Relaxed crystal structures

BaPd4Sb4 (I4/m), relaxed in r2SCAN:
{"group": "I4/m", "cell": {"a": 9.161, "c": 4.876}, "sites": [["Ba", "2b", 0, 0, 0.5], ["Pd", "8h", 0.4279, 0.1333, 0], ["Sb", "8h", 0.1349, 0.2628, 0]]}

PdSb (I4/m), no spin, relaxed in r2SCAN:
{"group": "I4/m", "cell": {"a": 9.233, "c": 4.265}, "sites": [["Pd", "8h", 0.4095, 0.1222, 0], ["Sb", "8h", 0.1148, 0.215, 0]]}

BaPd4Sb3 (Cmcm), relaxed in r2SCAN:
{"group": "Cmcm", "cell": {"a": 4.447, "b": 13.06, "c": 13.212}, "sites": [["Ba", "4c", 0, 0.8149, 0.25], ["Pd", "8f", 0, 0.5411, 0.1445], ["Pd", "8f", 0, 0.1715, 0.0673], ["Sb", "8f", 0, 0.3711, 0.0347], ["Sb", "4c", 0, 0.0889, 0.25]]}

BaPd5Sb4 (I-4), relaxed in r2SCAN:
{"group": "I-4", "cell": {"a": 10.279, "c": 4.56}, "sites": [["Ba", "2b", 0, 0, 0.5], ["Pd", "8g", 0.1802, 0.3044, 0.0303], ["Pd", "2c", 0, 0.5, 0.25], ["Sb", "8g", 0.2836, 0.0715, 0.0351]]}

BaPd5Sb4 (I-4), relaxed in PBEsol:
{"group": "I-4", "cell": {"a": 10.118, "c": 4.547}, "sites": [["Ba", "2b", 0, 0, 0.5], ["Pd", "8g", 0.1833, 0.3061, 0.0472], ["Pd", "2c", 0, 0.5, 0.25], ["Sb", "8g", 0.2842, 0.0685, 0.0514]]}

BaPd5Sb4 (C2/m), relaxed in r2SCAN:
{"group": "C2/m", "cell": {"a": 13.949, "b": 4.247, "c": 10.885, "beta": 131.14}, "sites": [["Ba", "2b", 0, 0.5, 0], ["Pd", "4i", 0.1626, 0, 0.8845], ["Pd", "4i", 0.2686, 0, 0.4278], ["Pd", "2d", 0, 0.5, 0.5], ["Sb", "4i", 0.2756, 0, 0.1946], ["Sb", "4i", 0.0698, 0, 0.4019]]}

BaPd3Sb4 (Cmcm), relaxed in r2SCAN:
{"group": "Cmcm", "cell": {"a": 4.573, "b": 14.217, "c": 12.805}, "sites": [["Ba", "4c", 0, 0.8079, 0.25], ["Sb", "8f", 0, 0.5221, 0.1367], ["Sb", "8f", 0, 0.1763, 0.0639], ["Pd", "8f", 0, 0.3626, 0.0324], ["Pd", "4c", 0, 0.0779, 0.25]]}

BaPd4Sb4 (Cmcm), relaxed in r2SCAN:
{"group": "Cmcm", "cell": {"a": 4.549, "b": 13.697, "c": 13.729}, "sites": [["Ba", "4c", 0, 0.8013, 0.25], ["Sb", "8f", 0, 0.5043, 0.1407], ["Sb", "8f", 0, 0.1829, 0.0833], ["Pd", "8f", 0, 0.3647, 0.0053], ["Pd", "4c", 0, 0.0696, 0.25], ["Pd", "4a", 0, 0, 0]]}

BaPd4Sb4 (Cmc21), no spin, relaxed in r2SCAN:
{"group": "Cmc2_1", "cell": {"a": 4.562, "b": 13.532, "c": 13.923}, "sites": [["Ba", "4a", 0, 0.7969, 0.25], ["Sb", "4a", 0, 0.491, 0.1461], ["Sb", "4a", 0, 0.5141, 0.3584], ["Sb", "4a", 0, 0.1766, 0.0846], ["Sb", "4a", 0, 0.1881, 0.4206], ["Pd", "4a", 0, 0.3569, 0.0057], ["Pd", "4a", 0, 0.3785, 0.4991], ["Pd", "4a", 0, 0.0708, 0.2527], ["Pd", "4a", 0, 0.9842, 0.0368]]}

BaPd3Sb5 (P6/mmm), relaxed in r2SCAN:
{"group": "P6/mmm", "cell": {"a": 5.722, "c": 8.43}, "sites": [["Ba", "1a", 0, 0, 0], ["Pd", "3g", 0.5, 0, 0.5], ["Sb", "1b", 0, 0, 0.5], ["Sb", "4h", "1/3", "2/3", 0.2398]]}

SrPd3Sb5 (P6/mmm), no spin, relaxed in r2SCAN:
{"group": "P6/mmm", "cell": {"a": 5.674, "c": 8.304}, "sites": [["Sr", "1a", 0, 0, 0], ["Pd", "3g", 0.5, 0, 0.5], ["Sb", "1b", 0, 0, 0.5], ["Sb", "4h", "1/3", "2/3", 0.2316]]}

BaPd5Sb4 (P4/n), relaxed in r2SCAN:
{"group": "P4/n", "origin": 2, "cell": {"a": 10.303, "c": 4.574}, "sites": [["Ba", "2c", 0.25, 0.25, 0.755], ["Pd", "8g", 0.4303, 0.5551, 0.2447], ["Pd", "2a", 0.25, 0.75, 0], ["Sb", "8g", 0.5318, 0.3224, 0.2627]]}

Ba4Pd6Sb17 (I-43m), relaxed in r2SCAN:
{"group": "I-43m", "cell": {"a": 11.888}, "sites": [["Ba", "8c", 0.1828, 0.1828, 0.1828], ["Pd", "12d", 0.25, 0.5, 0], ["Sb", "2a", 0, 0, 0], ["Sb", "24g", 0.4103, 0.4103, 0.1202], ["Sb", "8c", 0.3594, 0.3594, 0.3594]]}
